Relaxed structures: Pnma MoO3(100) on F-43m InAs(110)

6 cells of MoO3(100) on 3 of InAs(110), with [001] along [1-1-2]; the film is strained by −4.5% and −4.7% in the plane and +6.3% along its normal. The learned potential PET-MAD placed the film on the substrate, for up to three pairs of terminations. DFT then relaxed up to 6 Å on each side of the interface, with the rest of the substrate held and the rest of the film rigid, and the same atoms of each slab alone.

The interface (33 As, 33 In, 36 Mo and 108 O atoms), relaxed in r2SCAN+rVV10:
210
Lattice="4.3047 6.0877 0 -8.6093 6.0877 0 0 0 60.48" pbc="T T F"
As -2.147 1.722 7.806
As -6.452 7.81 7.806
As -2.147 7.81 7.806
In 0.003 0.433 8.539
In -4.302 6.521 8.539
In 0.003 6.521 8.539
In -2.143 3.034 10.117
In -6.447 9.122 10.117
In -2.143 9.122 10.117
As -4.296 4.554 10.24
As 0.009 4.554 10.24
As -4.296 10.642 10.24
As -2.148 1.553 12.333
As -6.453 7.641 12.333
As -2.148 7.641 12.333
In 0.003 0.021 12.392
In -4.301 6.109 12.392
In 0.003 6.109 12.392
In -2.152 3.044 14.509
In 2.152 3.044 14.509
As -4.305 4.566 14.509
As 0 4.566 14.509
In -2.152 9.132 14.509
As -4.305 10.653 14.509
In 0 0 16.662
As -2.152 1.522 16.662
In -4.305 6.088 16.662
In 0 6.088 16.662
As -6.457 7.61 16.662
As -2.152 7.61 16.662
In -2.152 3.044 18.814
In 2.152 3.044 18.814
As -4.305 4.566 18.814
As 0 4.566 18.814
In -2.152 9.132 18.814
As -4.305 10.653 18.814
In 0 0 20.966
As -2.152 1.522 20.966
In -4.305 6.088 20.966
In 0 6.088 20.966
As -6.457 7.61 20.966
As -2.152 7.61 20.966
In -2.152 3.044 23.119
In 2.152 3.044 23.119
As -4.305 4.566 23.119
As 0 4.566 23.119
In -2.152 9.132 23.119
As -4.305 10.653 23.119
As -6.465 7.59 25.246
In -4.285 6.091 25.272
In -0.016 6.079 25.264
As -2.138 7.628 25.252
As 2.142 7.604 25.293
In -4.314 12.158 25.279
In -2.198 3.077 27.429
As 0.001 4.518 27.396
In -2.077 9.136 27.405
As -4.342 10.543 27.374
As -4.285 4.652 27.482
In -6.498 9 27.471
In -8.447 6.154 29.34
In -4.251 6.598 29.3
In -0.362 6.164 29.395
As 2.06 7.376 29.471
As -2.102 8.02 29.729
As -6.515 7.77 29.75
O -2.291 2.278 31.025
O -0.768 4.808 31.076
O -5.443 4.383 31.543
O -4.296 11.89 31.569
O -3.796 6.809 31.655
O -6.116 9.577 31.67
O 0.615 6.564 32.303
Mo -0.664 4.979 32.826
Mo 1.557 8.004 32.77
O 1.047 1.703 33.236
O -1.699 3.587 33.196
Mo -5.54 4.097 33.195
O -2.441 8.688 33.242
Mo -8.472 6.117 33.26
Mo -3.48 7.084 33.302
Mo -6.321 9.273 33.305
O -1.722 6.217 33.64
O 0.189 8.864 33.592
O -1.49 1.058 33.759
O 0.797 4.364 33.768
O -6.919 5.243 33.793
O -4.301 5.418 33.768
O -5.174 10.718 33.81
O -4.968 8.065 33.859
O -5.641 4.017 35.737
O -8.373 6.252 35.714
O -3.388 7.221 35.687
O -6.397 9.079 35.753
O -2.777 2.02 35.865
O -0.563 5.143 35.86
O -0.245 2.702 36.091
O -3.045 4.687 36.097
O 2.078 5.633 36.123
O -0.875 7.718 36.125
O -3.845 9.806 36.124
O -5.791 6.625 36.162
Mo -1.187 1.24 36.436
Mo -4.043 3.254 36.44
Mo 0.969 4.279 36.438
Mo -6.907 5.271 36.428
Mo -1.888 6.306 36.44
Mo -4.782 8.324 36.425
O -1.23 1.17 38.101
O -4.1 3.199 38.101
O 0.922 4.214 38.101
O -6.97 5.229 38.101
O -1.948 6.243 38.101
O -4.817 8.273 38.101
O -1.582 3.701 38.786
O -4.452 5.731 38.786
O 0.57 6.745 38.786
O -7.322 7.76 38.786
O -2.299 8.774 38.786
O -5.169 10.804 38.786
Mo -1.545 3.789 40.454
Mo -4.414 5.818 40.454
Mo 0.608 6.833 40.454
Mo -7.284 7.847 40.454
Mo -2.262 8.862 40.454
Mo -5.132 10.891 40.454
O -2.725 2.185 40.764
O -5.594 4.214 40.764
O -0.572 5.229 40.764
O -8.464 6.243 40.764
O -3.442 7.258 40.764
O -6.312 9.287 40.764
O -0.253 2.596 41.098
O -3.123 4.625 41.098
O 1.899 5.64 41.098
O -5.993 6.654 41.098
O -0.971 7.669 41.098
O -3.84 9.698 41.098
O -1.667 3.638 43
O -4.537 5.667 43
O 0.485 6.682 43
O -7.407 7.697 43
O -2.385 8.711 43
O -5.254 10.741 43
O -1.356 1.01 43.334
O -4.226 3.039 43.334
O 0.796 4.053 43.334
O -7.096 5.068 43.334
O -2.074 6.083 43.334
O -4.944 8.112 43.334
Mo -0.371 2.441 43.646
Mo -3.241 4.47 43.646
Mo 1.781 5.485 43.646
Mo -6.111 6.499 43.646
Mo -1.089 7.514 43.646
Mo -3.958 9.543 43.646
O -0.332 2.515 45.316
O -3.202 4.545 45.316
O 1.82 5.559 45.316
O -6.072 6.574 45.316
O -1.049 7.588 45.316
O -3.919 9.618 45.316
O -2.84 2.011 46.038
O -5.71 4.04 46.038
O -0.688 5.055 46.038
O -8.58 6.069 46.038
O -3.558 7.084 46.038
O -6.427 9.113 46.038
Mo -0.733 4.994 47.706
Mo -3.603 7.023 47.706
Mo 1.419 8.037 47.706
Mo -6.473 9.052 47.706
Mo -1.451 10.067 47.706
Mo -4.32 12.096 47.706
O -1.738 3.58 48.031
O -4.608 5.609 48.031
O 0.414 6.624 48.031
O -7.478 7.638 48.031
O -2.456 8.653 48.031
O -5.325 10.682 48.031
O -1.323 1.119 48.355
O -4.193 3.148 48.355
O 0.829 4.163 48.355
O -7.063 5.178 48.355
O -2.041 6.192 48.355
O -4.91 8.222 48.355
O -2.797 2.076 50.377
O -5.667 4.105 50.377
O -0.645 5.12 50.377
O -8.537 6.134 50.377
O -3.514 7.149 50.377
O -6.384 9.178 50.377
O -0.231 2.663 50.708
O -3.1 4.692 50.708
O 1.922 5.707 50.708
O -5.97 6.721 50.708
O -0.948 7.736 50.708
O -3.818 9.765 50.708
Mo -1.234 1.24 51.031
Mo -4.104 3.27 51.031
Mo 0.918 4.284 51.031
Mo -6.974 5.299 51.031
Mo -1.952 6.314 51.031
Mo -4.822 8.343 51.031
O -1.275 1.183 52.694
O -4.145 3.212 52.694
O 0.877 4.227 52.694
O -7.015 5.242 52.694
O -1.993 6.256 52.694
O -4.863 8.285 52.694

The strained slab of Pnma MoO3(100) alone (36 Mo and 108 O atoms), relaxed in r2SCAN+rVV10:
144
Lattice="4.3047 6.0877 0 -8.6093 6.0877 0 0 0 34.56" pbc="T T F"
O -3.276 7.388 6.741
O -2.532 2.319 6.761
O -0.584 5.057 6.774
O -8.332 6.17 6.756
O -6.508 8.858 6.805
O -1.526 9.733 6.793
O -4.561 5.545 8.178
Mo -3.547 6.971 8.332
Mo -2.532 2.246 8.425
Mo -0.453 5.283 8.419
Mo -1.408 9.922 8.442
Mo -4.214 12.008 8.393
O 0.397 6.83 8.541
Mo -6.461 8.95 8.466
O -5.088 10.479 8.469
O 1.036 1.568 8.935
O -1.392 3.524 8.877
O 1.046 4.285 9.041
O 2.907 6.937 8.988
O -2.374 8.552 9.002
O -4.042 3.218 9.073
O -6.9 5.184 9.066
O -2.082 6.006 9.058
O -4.903 8.046 9.088
O -2.748 1.969 10.988
O -5.49 4.205 11.011
O -0.521 5.168 10.973
O -6.253 9.211 10.984
O -4.239 12.074 10.995
O -3.567 6.929 11.054
O -0.149 2.606 11.313
O -0.985 7.764 11.322
O -3.625 9.624 11.326
O -2.893 4.552 11.382
O 1.984 5.67 11.401
O -6.041 6.768 11.37
Mo -1.898 6.279 11.65
Mo -4.739 8.287 11.649
Mo -1.162 1.184 11.65
Mo -4.013 3.222 11.652
Mo 0.988 4.249 11.652
Mo -6.913 5.267 11.65
O -1.215 1.124 13.318
O -4.085 3.153 13.318
O 0.937 4.168 13.318
O -6.955 5.183 13.318
O -1.933 6.197 13.318
O -4.803 8.226 13.318
O -1.567 3.655 14.003
O -4.437 5.684 14.003
O 0.585 6.699 14.003
O -7.307 7.714 14.003
O -2.285 8.728 14.003
O -5.154 10.758 14.003
Mo -1.53 3.743 15.67
Mo -4.4 5.772 15.67
Mo 0.622 6.787 15.67
Mo -7.269 7.801 15.67
Mo -2.247 8.816 15.67
Mo -5.117 10.845 15.67
O -2.71 2.139 15.98
O -5.58 4.168 15.98
O -0.558 5.182 15.98
O -8.45 6.197 15.98
O -3.427 7.212 15.98
O -6.297 9.241 15.98
O -0.238 2.55 16.315
O -3.108 4.579 16.315
O 1.914 5.594 16.315
O -5.978 6.608 16.315
O -0.956 7.623 16.315
O -3.825 9.652 16.315
O -1.652 3.592 18.217
O -4.522 5.621 18.217
O 0.5 6.636 18.217
O -7.392 7.651 18.217
O -2.37 8.665 18.217
O -5.24 10.694 18.217
O -1.342 0.963 18.55
O -4.211 2.993 18.55
O 0.811 4.007 18.55
O -7.081 5.022 18.55
O -2.059 6.037 18.55
O -4.929 8.066 18.55
Mo -0.356 2.395 18.862
Mo -3.226 4.424 18.862
Mo 1.796 5.438 18.862
Mo -6.096 6.453 18.862
Mo -1.074 7.468 18.862
Mo -3.943 9.497 18.862
O -0.317 2.469 20.533
O -3.187 4.499 20.533
O 1.835 5.513 20.533
O -6.057 6.528 20.533
O -1.035 7.542 20.533
O -3.905 9.572 20.533
O -0.673 5.009 21.255
O -3.543 7.038 21.255
O 1.479 8.053 21.255
O -6.413 9.067 21.255
O -1.391 10.082 21.255
O -4.26 12.111 21.255
Mo -0.718 4.947 22.923
Mo -3.588 6.977 22.923
Mo 1.434 7.991 22.923
Mo -6.458 9.006 22.923
Mo -1.436 10.021 22.923
Mo -4.306 12.05 22.923
O -1.724 3.534 23.248
O -4.593 5.563 23.248
O 0.429 6.578 23.248
O -7.463 7.592 23.248
O -2.441 8.607 23.248
O -5.311 10.636 23.248
O -1.308 1.073 23.571
O -4.178 3.102 23.571
O 0.844 4.117 23.571
O -7.048 5.132 23.571
O -2.026 6.146 23.571
O -4.896 8.175 23.571
O -2.782 2.03 25.593
O -5.652 4.059 25.593
O -0.63 5.073 25.593
O -8.522 6.088 25.593
O -3.5 7.103 25.593
O -6.37 9.132 25.593
O -0.216 2.617 25.924
O -3.086 4.646 25.924
O 1.936 5.661 25.924
O -5.956 6.675 25.924
O -0.933 7.69 25.924
O -3.803 9.719 25.924
Mo -1.22 1.194 26.247
Mo -4.089 3.224 26.247
Mo 0.933 4.238 26.247
Mo -6.959 5.253 26.247
Mo -1.937 6.267 26.247
Mo -4.807 8.297 26.247
O -1.261 1.137 27.911
O -4.13 3.166 27.911
O 0.892 4.181 27.911
O -7 5.195 27.911
O -1.978 6.21 27.911
O -4.848 8.239 27.911
